Relaxed surfaces of ZrO2 (Fm-3m)

Miller indices refer to the conventional cell with roughly a = 5.1 Å. A slab's termination, or an adsorbate's site, needn't be the most stable one. Unless it was free, the lattice is the bulk crystal's, which may come from another functional.

A (111) slab (10 O and 5 Zr atoms), relaxed in r2SCAN+rVV10:
15
Lattice="3.5916 0 0 -1.7958 3.1104 0 0 0 28.1964" pbc="T T F"
O 1.796 1.037 7.487
Zr 0 0 8.274
O 0 2.074 9.009
O 0 0 10.417
Zr 0 2.074 11.158
O 1.796 1.037 11.89
O 0 2.074 13.367
Zr 1.796 1.037 14.098
O 0 0 14.829
O 1.796 1.037 16.306
Zr 0 0 17.038
O 0 2.074 17.78
O 0 0 19.187
Zr 0 2.074 19.923
O 1.796 1.037 20.709

A (331) slab (20 O and 10 Zr atoms), relaxed in r2SCAN+rVV10:
30
Lattice="3.5916 0 0 1.7958 7.8277 0 0 0 26.0701" pbc="T T F"
O 1.796 1.439 7.495
Zr 3.592 0.173 7.993
O 3.592 6.766 7.99
O 3.592 4.017 8.617
Zr 1.796 2.883 9.037
O 3.592 1.616 9.352
O 1.796 7.01 9.788
Zr 3.592 5.717 9.86
O 1.796 4.608 10.367
O 1.796 2.12 10.992
Zr 3.592 0.789 11.37
O 3.592 7.432 11.576
O 3.592 4.921 12.149
Zr 1.796 3.77 12.467
O 3.592 2.463 12.73
O 3.592 0.009 13.34
Zr 3.592 6.53 13.603
O 1.796 5.378 13.921
O 1.796 2.867 14.494
Zr 3.592 1.683 14.7
O 1.796 0.352 15.078
O 3.592 5.692 15.703
Zr 1.796 4.583 16.21
O 3.592 3.289 16.282
O 3.592 0.855 16.718
Zr 3.592 7.417 17.033
O 1.796 6.282 17.453
Zr 3.592 2.299 18.077
O 1.796 3.534 18.08
O 1.796 1.033 18.575

A (110) slab (36 O and 18 Zr atoms), relaxed in r2SCAN+rVV10 with the first 24 atoms held:
54
Lattice="3.5916 0 0 0 10.1586 0 0 0 31.1622" pbc="T T F"
O 0 1.27 12.887
Zr 1.796 2.54 12.887
O 0 3.809 12.887
O 0 6.349 12.887
Zr 1.796 7.619 12.887
O 0 8.889 12.887
Zr 0 0 14.683
O 1.796 1.27 14.683
O 1.796 3.809 14.683
Zr 0 5.079 14.683
O 1.796 6.349 14.683
O 1.796 8.889 14.683
O 0 1.27 16.479
Zr 1.796 2.54 16.479
O 0 3.809 16.479
O 0 6.349 16.479
Zr 1.796 7.619 16.479
O 0 8.889 16.479
Zr 0 0 18.275
O 1.796 1.27 18.275
O 1.796 3.809 18.275
Zr 0 5.079 18.275
O 1.796 6.349 18.275
O 1.796 8.889 18.275
O 1.796 1.294 7.541
O 1.796 8.862 7.542
Zr 0 10.157 7.773
O 0 3.695 9.212
O 0 6.463 9.214
Zr 1.796 2.514 9.338
Zr 1.796 7.644 9.34
O 0 1.216 9.378
O 0 8.941 9.379
Zr 0 5.078 10.901
O 1.796 1.275 11.096
O 1.796 3.822 11.055
O 1.796 6.337 11.057
O 1.796 8.883 11.098
Zr 0 0.001 11.173
Zr 1.796 7.618 19.99
O 0 1.282 20.105
O 0 3.797 20.107
O 0 6.344 20.066
O 0 8.895 20.064
Zr 1.796 2.541 20.262
Zr 0 5.105 21.825
O 1.796 6.403 21.784
O 1.796 8.837 21.783
Zr 0 10.134 21.823
O 1.796 1.156 21.948
O 1.796 3.924 21.95
Zr 1.796 7.62 23.389
O 0 6.324 23.621
O 0 8.915 23.62

A (211) slab (20 O and 10 Zr atoms), relaxed in r2SCAN+rVV10 with the first 12 atoms held:
30
Lattice="3.5916 0 0 0 8.7976 0 0 0 26.4049" pbc="T T F"
Zr 1.796 0 11.647
O 1.796 2.199 11.647
O 1.796 6.598 11.647
O 0 3.666 12.684
Zr 0 5.865 12.684
O 0 8.064 12.684
O 1.796 0.733 13.721
Zr 1.796 2.933 13.721
O 1.796 5.132 13.721
Zr 0 0 14.758
O 0 2.199 14.758
O 0 6.598 14.758
O 1.796 0.286 7.585
Zr 0 8.576 8.443
O 0 6.493 8.475
O 1.796 3.665 9.563
Zr 1.796 5.875 9.628
O 1.796 7.943 9.759
O 0 0.893 10.319
Zr 0 3.02 10.628
O 0 5.169 10.655
O 1.796 3.629 15.75
Zr 1.796 5.777 15.777
O 1.796 7.904 16.085
O 0 0.854 16.646
Zr 0 2.923 16.777
O 0 5.133 16.841
O 1.796 2.305 17.93
Zr 1.796 0.221 17.962
O 0 8.512 18.82

A (111) slab (14 O and 7 Zr atoms), relaxed in r2SCAN+rVV10 with the first 7 atoms held:
21
Lattice="3.5916 0 0 -1.7958 3.1104 0 0 0 34.0615" pbc="T T F"
Zr 1.796 1.037 14.098
O 0 0 14.831
O 1.796 1.037 16.298
Zr 0 0 17.031
O 0 2.074 17.764
O 0 0 19.23
Zr 0 2.074 19.963
O 1.796 1.037 7.487
Zr 0 0 8.274
O 0 2.074 9.009
O 0 0 10.417
Zr 0 2.074 11.158
O 1.796 1.037 11.89
O 0 2.074 13.367
O 1.796 1.037 20.695
O 0 2.074 22.171
Zr 1.796 1.037 22.904
O 0 0 23.645
O 1.796 1.037 25.052
Zr 0 0 25.788
O 0 2.074 26.575
